Relaxed structures from a DFT study of these cases:
- an O vacancy with added N near the interface of amorphous Al2O3 on amorphous InGaZnO4
- an O vacancy near the interface of amorphous Al2O3 on amorphous InGaZnO4

They can include metastable forms and reference structures, such as a clean host or a free molecule. Learned potentials proposed many of the starting structures, and made any amorphous part.

A periodic cell (Al52Ga20In20NO157Zn20, charge -1), relaxed in r2SCAN:
270
Lattice="11 0 0 0 11 0 0 0 25.6374" pbc="T T T"
Ga 8.272 3.75 0.238
N 5.43 6.985 0.155
O 0.267 9.909 0.241
O 7.535 9.456 0.279
In 2.563 3.927 0.496
Zn 6.896 0.25 0.646
Zn 3.547 0.525 0.645
Ga 5.615 5.323 1.021
O 8.921 5.344 1.007
In 3.563 7.45 1.045
In 9.396 9.09 1.049
In 10.918 6.137 1.144
O 1.391 7.696 1.113
O 5.886 3.291 1.15
O 3.079 2.181 1.623
O 9.048 2.694 1.583
Zn 10.95 2.895 1.615
O 3.774 5.25 1.562
O 3.321 9.828 1.588
O 0.379 0.978 1.726
Zn 1.457 9.612 1.832
O 0.845 4.48 2.202
O 5.81 0.319 2.339
Ga 5.789 2.154 2.536
O 9.62 7.53 2.522
O 8.783 10.598 2.473
O 6.372 5.642 2.821
Zn 8.393 5.794 2.861
Ga 10.356 0.308 3.078
O 4.296 7.72 3.07
Ga 2.83 2.033 3.42
Zn 8.84 2.903 3.482
O 0.381 9.727 3.485
In 4.255 9.897 3.465
O 1.033 6.741 3.713
O 7.14 2.124 3.805
Zn 4.894 4.737 3.826
O 4.577 2.713 3.853
Ga 1.315 4.895 3.966
Ga 10.697 7.982 3.968
In 7.351 10.951 4.116
O 2.894 0.38 4.167
O 9.292 4.598 4.216
Zn 2.858 7.149 4.242
In 6.011 7.342 4.296
O 1.637 3.025 4.361
O 10.095 1.491 4.468
O 6 9.42 4.461
O 3.168 5.227 4.585
O 7.898 6.958 5.032
Zn 1.58 10.202 5.022
O 2.939 8.854 5.118
Ga 5.708 2.484 5.46
O 6.118 4.302 5.462
O 8.734 10.086 5.473
Zn 0.122 2.961 5.656
O 10.626 8.145 5.77
O 6.58 0.951 5.934
O 0.812 4.915 5.893
In 8.222 5.037 5.921
O 5.041 6.87 6.135
In 2.78 4.07 6.37
In 9.75 0.564 6.462
O 4.143 2.361 6.572
In 8.64 8.267 6.6
Zn 0.255 6.548 6.726
O 0.801 10.763 6.717
In 3.845 8.322 6.928
O 9.724 2.633 7.022
Zn 2.735 0.961 7.077
O 1.489 2.539 7.171
Zn 5.617 5.413 7.341
O 4.119 10.429 7.298
O 9.373 6.318 7.383
O 1.715 7.703 7.606
In 6.328 10.855 7.648
O 7.394 4.434 7.751
O 7.022 8.851 7.814
Ga 0.791 9.316 7.889
O 3.978 4.534 8.026
O 8.417 0.429 8.124
In 8.067 2.564 8.482
Ga 4.397 2.738 8.54
O 6.06 1.894 8.646
O 10.096 9.062 8.623
In 0.233 3.056 8.798
Zn 8.493 5.523 9.001
O 4.167 8.355 9.038
O 3.303 1.199 9.118
O 5.92 6.129 9.245
Ga 3.851 10.255 9.206
O 1.93 9.793 9.341
O 10.927 1.133 9.563
O 9.404 3.812 9.619
Zn 2.248 7.632 9.574
In 6.279 8.167 9.657
O 5.665 10.416 9.803
O 1.708 3.9 9.982
In 9.341 10.911 9.957
Zn 1.625 0.535 10.143
Ga 9.975 7.9 10.131
O 8.31 7.069 10.218
Ga 4.695 5.297 10.326
O 4.544 3.431 10.367
O 0.489 6.938 10.366
Zn 6.095 1.279 10.554
O 8.053 1.483 10.58
O 3.204 6.43 10.749
Ga 2.888 3.005 11.176
O 9.77 9.374 11.296
In 1.246 5.35 11.57
O 2.184 1.408 11.725
In 9.183 2.825 11.696
O 3.379 9.369 11.842
O 5.897 8.498 11.936
O 5.446 5.935 11.997
Zn 7.531 6.269 11.96
Ga 4.229 7.52 11.972
O 10.96 3.692 12.149
O 5.22 1.239 12.243
O 8.146 4.527 12.383
Zn 5 10.341 12.387
O 2.863 4.253 12.501
O 10.156 1.123 12.81
Ga 0.982 1.281 13.109
Ga 9.812 8.924 13.094
O 8.306 7.75 13.185
Ga 2.297 9.122 13.348
Zn 4.351 4.921 13.443
O 0.565 8.259 13.412
O 3.287 7.336 13.51
O 0.608 5.588 13.634
Ga 5.931 2.056 13.696
O 7.792 2.191 13.775
Ga 6.701 8.439 13.755
Al 0.027 3.977 13.901
O 5.886 3.862 13.997
Al 7.776 4.063 14.047
O 6.26 10.197 14.039
O 1.545 10.757 13.959
O 1.053 2.622 14.342
Al 0.668 6.959 14.647
O 9.514 9.924 14.581
In 9.31 1.058 14.803
O 9.497 3.83 14.817
O 7.49 5.579 15.016
O 3.136 9.223 15.102
O 5.758 7.608 15.202
Al 3.673 7.504 15.34
O 5.326 1.455 15.38
O 4.161 5.698 15.368
O 10.217 7.214 15.594
O 2.001 6.763 15.731
Al 1.985 10.424 15.716
Al 6.191 10.927 15.653
Al 5.863 5.668 15.831
O 3.097 3.422 15.885
Al 9.854 8.957 16.045
Al 1.429 2.541 16.116
Al 8.65 6.478 16.061
O 7.835 0.274 16.208
Al 2.505 5.075 16.164
O 2.269 1.014 16.317
O 8.207 8.243 16.341
O 10.567 1.873 16.422
O 0.725 4.275 16.368
O 0.484 9.633 16.395
Al 4.604 2.738 16.459
Al 9.869 3.572 16.666
O 5.775 4.077 16.782
O 5.536 9.748 16.759
Al 6.526 8.226 16.916
O 8.101 2.753 17.175
O 8.933 5.11 17.169
O 6.686 6.391 17.343
O 4.005 7.667 17.32
Al 7.324 4.253 17.615
O 2.727 10.139 17.651
Al 7.898 1.115 17.77
O 2.619 5.252 17.933
Al 4.222 9.331 17.861
O 4.292 1.9 17.966
O 1.548 2.548 18.113
Al 1.009 9.538 18.118
Al 2.631 1.03 18.186
O 10.283 3.468 18.517
Al 1.144 4.322 18.523
Al 2.86 6.896 18.469
O 6.487 0.519 18.643
O 1.432 7.906 18.607
O 10.222 9.05 18.585
O 9.338 0.771 18.726
Al 10.891 1.776 18.678
O 6.78 8.508 18.681
O 0.88 0.189 18.828
O 0.09 5.725 18.846
Al 7.214 6.811 19.118
Al 9.454 5.007 19.238
O 7.522 4.645 19.316
O 8.942 6.803 19.337
Al 10.712 7.396 19.282
Al 5.106 1.435 19.509
O 4.574 9.445 19.585
Al 9.472 10.266 19.645
Al 6.356 9.914 19.811
O 3.331 0.82 19.939
O 3.536 6.742 20.105
O 1.826 4.263 20.325
O 6.014 6.313 20.306
O 5.991 2.774 20.432
O 0.419 1.891 20.472
O 7.991 10.151 20.497
Al 0.963 0.18 20.715
Al 6.207 4.569 20.746
O 1.978 9.699 20.786
O 5.64 0.337 20.927
O 9.782 4.692 20.971
O 0.114 7.42 21.012
Al 3.705 10.291 20.979
Al 2.938 5.419 21.084
O 10.416 10.375 21.083
Al 4.979 7.488 21.19
Al 1.28 3.007 21.45
O 6.253 8.748 21.455
O 4.37 4.493 21.617
Al 6.629 1.656 21.769
Al 0.082 5.751 21.839
Al 1.66 8.157 21.776
O 3.612 8.473 22.029
Al 7.614 9.625 22.138
O 8.26 2.358 22.224
O 1.865 6.289 22.194
O 7.172 4.861 22.284
Al 8.845 4.204 22.409
O 0.998 0.418 22.53
O 2.651 2.44 22.492
O 0.486 3.995 22.648
O 3.863 10.974 22.75
Al 4.13 3.294 22.879
O 5.103 6.691 22.932
Al 10.599 10.225 22.862
O 7.097 0.142 23.039
O 9.069 9.074 22.997
O 5.58 2.293 23.105
O 9.806 5.92 23.119
Al 2.452 0.841 23.294
O 0.732 8.835 23.263
Al 6.487 5.829 23.659
Al 4.168 8.034 23.673
Al 5.376 10.968 23.686
Al 8.648 1.646 23.823
Al 9.275 7.451 23.752
O 7.565 7.189 24.126
O 9.993 0.518 24.18
O 9.319 3.514 24.179
O 5.407 9.245 24.198
Al 0.092 3.934 24.325
O 4.067 3.538 24.642
O 2.79 8.065 24.72
O 6.654 4.513 24.912
O 2.129 0.533 24.958
Al 5.744 2.719 24.982
Al 1.029 8.393 24.994
O 5.192 0.869 25.234
O 7.501 1.942 25.168
O 0.996 5.141 25.224
O 10.248 7.665 25.233
Al 6.535 8.241 25.163
O 0.589 2.58 25.342
Al 0.427 0.744 25.492

A periodic cell (Al52Ga20In20NO157Zn20, charge +3), relaxed in r2SCAN:
270
Lattice="11 0 0 0 11 0 0 0 25.6374" pbc="T T T"
O 0.146 9.934 0.162
Ga 8.686 3.272 0.251
In 2.378 3.718 0.306
O 7.378 9.173 0.391
N 5.597 6.552 0.572
Zn 3.618 0.579 0.713
Zn 6.701 10.954 0.713
O 4.467 6.148 0.912
In 10.848 6.063 1.043
Ga 6.749 4.988 1.096
O 8.651 5.023 1.079
O 1.151 7.774 1.137
In 9.337 8.993 1.078
O 5.988 3.232 1.231
In 3.181 7.827 1.33
O 0.492 0.855 1.739
O 3.103 2.268 1.655
O 9.453 2.518 1.724
O 3.229 9.901 1.71
Zn 1.344 9.999 1.775
O 1.067 4.601 2.036
Zn 0.324 2.789 2.098
O 5.503 0.287 2.209
O 9.721 7.33 2.525
O 8.805 10.45 2.521
Ga 5.844 2.036 2.58
O 6.558 5.622 2.923
O 4.413 7.735 3.042
Ga 10.339 0.273 3.111
Zn 8.563 5.874 3.306
Ga 2.923 2.049 3.481
O 0.411 9.703 3.491
Zn 8.879 2.812 3.562
O 1.378 6.778 3.641
In 4.325 9.943 3.579
O 7.269 1.865 3.691
O 4.683 2.653 3.906
Ga 1.482 4.921 3.881
Ga 10.939 7.898 3.88
O 1.405 2.966 3.982
Zn 5.202 4.655 4.024
O 2.929 0.411 4.245
O 9.454 4.45 4.327
In 6.149 7.377 4.363
O 6.164 9.424 4.388
In 7.612 10.887 4.383
O 10.079 1.387 4.532
O 3.338 5.045 4.47
Zn 3.157 7.048 4.456
Zn 1.625 10.118 5.009
O 7.987 6.814 5.116
O 3.092 8.855 5.131
O 6.334 4.112 5.527
Ga 5.691 2.372 5.601
Zn 0.1 2.946 5.561
O 10.715 7.99 5.659
O 0.959 4.915 5.76
O 8.918 10.097 5.775
O 6.616 0.883 6.001
O 4.986 6.772 6.046
In 8.415 4.849 6.098
In 2.815 4.103 6.425
O 4.09 2.346 6.565
Zn 0.389 6.503 6.724
In 8.82 8.193 6.717
O 0.967 10.704 6.73
In 9.933 0.551 6.867
O 1.454 2.555 7.05
O 9.663 2.721 7
In 3.965 8.321 6.999
Zn 2.742 0.897 7.053
O 4.217 10.401 7.347
Zn 5.688 5.442 7.43
O 9.544 6.188 7.415
O 1.854 7.636 7.575
O 7.027 8.749 7.776
In 6.426 10.806 7.762
O 7.412 4.487 7.886
Ga 0.905 9.235 7.886
O 4.029 4.527 8.022
O 8.425 0.433 8.371
O 10.182 8.882 8.44
O 6.029 1.897 8.608
In 8.037 2.587 8.573
Ga 4.374 2.721 8.56
In 0.249 3.108 8.733
O 3.286 1.189 9.054
Zn 8.595 5.54 9.082
O 4.214 8.328 9.095
O 10.91 1.046 9.154
O 5.907 6.143 9.294
Ga 3.878 10.225 9.261
O 1.963 9.754 9.353
Zn 2.275 7.571 9.592
O 9.482 3.836 9.652
In 6.337 8.169 9.692
O 5.688 10.424 9.862
Zn 1.582 0.57 9.962
O 1.68 3.917 9.974
Ga 10.01 7.942 10.071
O 8.335 7.103 10.216
In 9.385 0.225 10.365
O 4.521 3.417 10.382
Ga 4.707 5.287 10.369
O 0.496 6.934 10.36
Zn 6.014 1.356 10.557
O 7.927 1.748 10.632
O 3.197 6.377 10.782
Ga 2.853 3.02 11.177
O 9.753 9.381 11.234
O 2.121 1.4 11.576
In 1.195 5.341 11.609
In 9.161 3.027 11.719
O 3.413 9.358 11.775
O 5.431 5.922 12.039
Zn 7.519 6.377 11.987
Ga 4.231 7.506 11.97
O 5.919 8.469 11.967
O 10.1 1.009 12.289
O 5.174 1.232 12.253
O 0.005 3.63 12.289
O 8.143 4.661 12.449
Zn 5.019 10.329 12.36
O 2.799 4.196 12.565
Ga 0.854 1.264 12.878
Ga 9.801 8.978 13.047
O 8.311 7.811 13.23
Ga 2.276 9.127 13.244
Zn 4.348 4.861 13.422
O 0.528 8.293 13.371
O 3.228 7.379 13.479
O 0.517 5.622 13.618
Ga 5.969 2.019 13.668
O 7.843 2.195 13.713
Ga 6.691 8.472 13.788
O 1.479 10.765 13.778
O 5.889 3.822 13.996
Al 0.029 3.995 14.089
Al 7.728 4.107 14.071
O 6.247 10.224 14.064
O 0.646 2.301 14.361
O 9.512 10.047 14.519
Al 0.619 7.007 14.608
In 9.33 1.152 14.819
O 9.388 3.819 14.871
O 7.437 5.62 15.053
O 3.054 9.265 15.068
O 5.707 7.646 15.223
O 4.1 5.715 15.308
Al 3.598 7.539 15.294
O 5.338 1.482 15.363
Al 1.86 10.474 15.517
O 10.185 7.296 15.578
O 3.023 3.385 15.742
O 1.943 6.785 15.708
Al 6.18 10.959 15.671
Al 5.791 5.753 15.822
O 0.655 4.245 15.966
Al 2.428 5.053 16.027
Al 8.635 6.539 16.032
Al 9.798 9.041 15.99
Al 1.355 2.498 16.058
O 7.828 0.344 16.227
O 2.196 0.978 16.274
O 8.159 8.308 16.311
O 0.433 9.715 16.336
Al 4.572 2.795 16.357
O 10.481 1.89 16.57
Al 9.779 3.607 16.687
O 5.703 4.152 16.76
O 5.512 9.793 16.808
Al 6.497 8.264 16.919
O 8.044 2.866 17.25
O 8.933 5.2 17.198
O 3.93 7.689 17.276
O 6.638 6.438 17.368
Al 7.247 4.392 17.594
Al 7.888 1.204 17.771
O 2.475 5.221 17.805
Al 4.166 9.329 17.845
O 2.718 10.191 17.767
O 4.25 1.959 17.87
O 1.525 2.588 18.031
Al 0.964 9.605 18.046
Al 2.605 1.055 18.106
Al 2.704 6.883 18.305
O 10.328 3.558 18.495
O 1.339 7.956 18.529
O 6.456 0.605 18.647
Al 10.856 1.804 18.614
O 10.17 9.12 18.556
Al 1.184 4.297 18.675
O 6.739 8.555 18.709
O 0.828 0.213 18.833
O 9.274 0.855 18.8
O 0.163 5.74 19.067
Al 7.204 6.841 19.129
Al 9.451 5.061 19.219
O 7.427 4.789 19.313
O 8.943 6.848 19.315
Al 10.684 7.471 19.276
Al 5.057 1.579 19.411
Al 9.459 10.317 19.646
O 4.567 9.392 19.666
Al 6.375 10.054 19.734
O 3.336 0.939 19.876
O 3.453 6.765 19.923
O 2.033 4.182 20.312
O 0.459 1.925 20.444
O 5.852 2.916 20.404
O 5.947 6.469 20.355
O 7.963 10.141 20.505
Al 0.945 0.199 20.713
Al 6.151 4.711 20.726
Al 4.817 7.812 20.755
O 5.593 0.429 20.9
O 9.696 4.67 20.945
O 2.079 9.761 20.875
Al 3.74 10.537 20.92
O 0.036 7.54 21.016
Al 2.954 5.509 21.058
O 10.409 10.387 21.093
Al 1.37 2.984 21.437
O 6.125 8.799 21.612
Al 6.505 1.81 21.697
Al 0.007 5.778 21.731
O 4.396 4.725 21.811
Al 1.618 8.153 21.756
O 1.762 6.28 22.09
O 3.579 8.119 22.076
Al 7.588 9.583 22.12
O 8.167 2.307 22.212
O 7.17 4.864 22.229
Al 8.828 4.115 22.381
O 2.714 2.434 22.534
O 0.497 3.99 22.544
O 1.002 0.438 22.552
O 3.867 10.905 22.75
Al 4.129 3.387 22.949
Al 10.599 10.209 22.856
O 9.025 9.023 22.995
O 7.102 0.072 23.122
O 5.568 2.352 23.123
O 9.814 5.906 23.079
Al 2.467 0.823 23.323
O 0.73 8.823 23.281
Al 8.436 1.331 23.706
Al 6.599 5.663 23.681
Al 9.271 7.408 23.725
Al 4.055 8.054 23.727
Al 5.366 10.911 23.707
O 5.213 6.722 24.017
O 9.943 0.481 24.11
O 9.349 3.524 24.131
Al 0.081 3.934 24.201
O 7.626 7.02 24.268
O 5.278 9.236 24.366
O 4.059 3.54 24.729
O 6.691 4.361 24.855
O 2.758 8.124 24.881
O 2.152 0.551 25.009
Al 5.799 2.711 25.025
Al 6.414 8.055 25.044
Al 0.936 8.422 25.02
O 0.964 5.157 25.112
O 5.222 0.876 25.209
O 7.59 1.835 25.221
O 10.175 7.609 25.244
O 0.581 2.591 25.291
Al 0.382 0.766 25.431

A periodic cell (Al52Ga20In20NO157Zn20, charge +2, net moment 1 μB), relaxed in r2SCAN:
270
Lattice="11 0 0 0 11 0 0 0 25.6374" pbc="T T T"
O 0.133 9.943 0.157
Ga 8.586 3.379 0.258
In 2.466 3.83 0.341
O 7.369 9.15 0.367
N 5.654 6.648 0.645
Zn 3.555 0.619 0.692
O 4.392 6.13 0.746
Zn 6.579 10.837 0.752
In 10.961 6.145 1.101
O 1.258 7.832 1.123
In 9.316 9.004 1.058
O 5.964 3.261 1.246
Ga 6.633 5.086 1.155
O 8.55 5.074 1.171
In 3.33 7.853 1.197
O 0.495 0.844 1.749
O 3.096 2.291 1.66
O 9.432 2.558 1.674
O 3.257 9.93 1.682
Zn 1.354 9.926 1.776
Zn 0.32 2.8 1.951
O 1.095 4.595 2.047
O 5.573 0.287 2.318
O 9.724 7.353 2.513
O 8.808 10.45 2.529
Ga 5.86 2.068 2.596
O 4.39 7.763 3.043
Ga 10.351 0.263 3.115
O 6.524 5.564 3.05
Zn 8.561 5.81 3.229
Ga 2.907 2.046 3.484
Zn 8.914 2.807 3.527
O 0.409 9.692 3.498
O 1.271 6.738 3.648
In 4.309 9.93 3.587
O 7.271 1.922 3.737
O 4.668 2.65 3.924
Ga 1.44 4.891 3.916
Ga 10.881 7.91 3.916
O 1.404 2.96 4.015
Zn 5.147 4.653 4.09
O 2.917 0.404 4.249
O 9.464 4.441 4.338
In 6.144 7.351 4.339
In 7.562 10.89 4.338
Zn 3.081 7.068 4.356
O 6.139 9.403 4.432
O 10.08 1.372 4.541
O 3.292 5.073 4.508
Zn 1.612 10.119 5.018
O 8.013 6.83 5.097
O 3.053 8.832 5.133
Ga 5.687 2.362 5.608
Zn 0.094 2.931 5.573
O 6.287 4.114 5.604
O 10.725 8.028 5.702
O 8.872 10.084 5.74
O 0.934 4.898 5.806
O 6.609 0.87 6.001
In 8.387 4.881 6.073
O 5.026 6.761 6.063
In 2.803 4.102 6.449
O 4.087 2.339 6.582
Zn 0.376 6.501 6.735
In 8.8 8.192 6.707
O 0.944 10.704 6.738
In 9.899 0.529 6.814
O 9.682 2.68 7.021
In 3.962 8.291 6.976
Zn 2.738 0.889 7.053
O 1.461 2.538 7.067
O 4.211 10.381 7.333
Zn 5.696 5.406 7.417
O 9.53 6.197 7.417
O 1.846 7.625 7.584
O 7.034 8.748 7.793
In 6.429 10.793 7.756
O 7.441 4.474 7.889
Ga 0.891 9.225 7.879
O 4.026 4.518 8.05
O 8.436 0.418 8.369
O 10.173 8.882 8.453
O 6.037 1.887 8.613
In 8.051 2.573 8.566
Ga 4.376 2.703 8.563
In 0.252 3.077 8.741
O 3.293 1.167 9.061
Zn 8.608 5.53 9.08
O 4.216 8.311 9.082
O 10.925 1.039 9.225
Ga 3.88 10.207 9.238
O 5.913 6.122 9.289
O 1.965 9.735 9.348
Zn 2.271 7.57 9.589
O 9.49 3.824 9.659
In 6.331 8.148 9.684
O 5.682 10.411 9.862
Zn 1.601 0.541 9.987
O 1.681 3.904 9.981
Ga 10.005 7.936 10.073
O 8.334 7.09 10.222
Ga 4.696 5.273 10.348
In 9.388 0.211 10.377
O 4.521 3.4 10.39
O 0.49 6.929 10.367
Zn 6.017 1.345 10.553
O 7.934 1.731 10.638
O 3.192 6.369 10.777
Ga 2.852 3.01 11.184
O 9.755 9.372 11.249
O 2.13 1.389 11.597
In 1.194 5.334 11.604
In 9.163 3.02 11.717
O 3.41 9.345 11.78
O 5.424 5.91 12.027
Zn 7.509 6.363 11.979
Ga 4.228 7.493 11.966
O 5.918 8.455 11.967
O 10.091 1 12.349
O 5.178 1.22 12.252
O 0.001 3.631 12.288
Zn 5.025 10.317 12.342
O 8.137 4.65 12.446
O 2.798 4.193 12.567
Ga 0.862 1.253 12.896
Ga 9.803 8.961 13.059
O 8.311 7.795 13.232
Ga 2.283 9.12 13.255
Zn 4.349 4.859 13.419
O 0.535 8.287 13.38
O 3.235 7.368 13.482
O 0.524 5.62 13.619
Ga 5.962 2.014 13.668
O 7.834 2.191 13.72
Ga 6.692 8.462 13.786
O 1.488 10.757 13.797
O 5.886 3.817 13.997
Al 0.038 3.993 14.087
Al 7.729 4.098 14.07
O 6.254 10.216 14.057
O 0.693 2.323 14.355
O 9.514 10.025 14.533
Al 0.626 7 14.615
In 9.328 1.133 14.8
O 9.395 3.812 14.863
O 7.439 5.614 15.047
O 3.071 9.259 15.069
O 5.713 7.638 15.223
O 4.108 5.71 15.311
Al 3.611 7.533 15.297
O 5.337 1.473 15.364
Al 1.882 10.468 15.538
O 10.192 7.285 15.585
O 3.036 3.386 15.748
O 1.953 6.782 15.712
Al 6.184 10.95 15.664
Al 5.798 5.745 15.826
O 0.663 4.249 15.973
Al 2.438 5.05 16.031
Al 8.637 6.53 16.03
Al 9.808 9.03 16.009
Al 1.366 2.501 16.057
O 7.83 0.336 16.22
O 2.21 0.984 16.275
O 8.166 8.296 16.317
O 0.446 9.707 16.339
Al 4.58 2.787 16.365
O 10.488 1.886 16.549
Al 9.776 3.596 16.681
O 5.711 4.144 16.762
O 5.518 9.783 16.797
Al 6.503 8.257 16.925
O 8.043 2.85 17.246
O 8.925 5.186 17.188
O 3.94 7.686 17.274
O 6.64 6.43 17.369
Al 7.253 4.376 17.602
O 2.721 10.191 17.742
Al 7.882 1.187 17.769
O 2.493 5.215 17.808
Al 4.172 9.33 17.838
O 4.262 1.958 17.881
O 1.528 2.592 18.029
Al 0.975 9.606 18.05
Al 2.614 1.058 18.112
Al 2.715 6.879 18.305
O 10.318 3.547 18.491
O 1.356 7.96 18.529
O 10.175 9.116 18.542
O 6.46 0.58 18.649
Al 10.857 1.803 18.606
Al 1.176 4.303 18.659
O 6.745 8.545 18.712
O 0.835 0.221 18.822
O 9.282 0.844 18.782
O 0.146 5.747 18.976
Al 7.208 6.831 19.133
Al 9.456 5.058 19.223
O 7.444 4.78 19.317
O 8.946 6.847 19.319
Al 10.691 7.462 19.256
Al 5.072 1.558 19.425
O 4.556 9.387 19.642
Al 9.459 10.312 19.638
Al 6.372 10.024 19.772
O 3.344 0.924 19.874
O 3.461 6.748 19.92
O 1.978 4.213 20.322
O 5.95 6.454 20.349
O 0.448 1.936 20.435
O 5.888 2.895 20.408
O 7.976 10.163 20.511
Al 0.936 0.215 20.705
Al 6.161 4.696 20.739
Al 4.823 7.806 20.732
O 2.051 9.782 20.847
O 5.593 0.42 20.902
O 9.742 4.678 20.949
Al 3.729 10.509 20.926
O 0.07 7.518 20.988
Al 2.958 5.501 21.063
O 10.409 10.387 21.082
Al 1.338 2.998 21.449
O 6.143 8.829 21.529
Al 6.537 1.786 21.71
Al 1.623 8.178 21.741
O 4.396 4.68 21.775
Al 0.038 5.791 21.761
O 3.572 8.22 22.003
O 1.797 6.302 22.112
Al 7.589 9.598 22.127
O 8.19 2.337 22.234
O 7.182 4.867 22.235
Al 8.854 4.161 22.407
O 0.985 0.46 22.537
O 2.704 2.435 22.51
O 0.506 4.001 22.593
O 3.86 10.921 22.754
Al 4.136 3.356 22.931
Al 10.588 10.231 22.852
O 9.024 9.041 23.007
O 7.105 0.104 23.104
O 5.56 2.3 23.125
O 9.821 5.942 23.064
Al 2.453 0.832 23.309
O 0.714 8.843 23.255
Al 4.08 8.098 23.648
Al 8.434 1.363 23.731
Al 6.572 5.686 23.675
Al 9.272 7.423 23.748
Al 5.364 10.96 23.716
O 5.225 6.79 23.79
O 9.945 0.512 24.116
O 9.364 3.602 24.174
Al 0.104 3.946 24.261
O 7.639 7.014 24.266
O 5.306 9.265 24.34
O 4.062 3.498 24.708
O 2.771 8.213 24.79
O 6.663 4.394 24.872
O 2.124 0.543 24.986
Al 5.808 2.729 25.044
Al 6.371 7.993 25.035
Al 0.963 8.462 24.995
O 0.998 5.193 25.137
O 7.567 1.907 25.196
O 5.218 0.873 25.257
O 0.62 2.614 25.347
O 10.215 7.614 25.253
Al 0.374 0.776 25.447
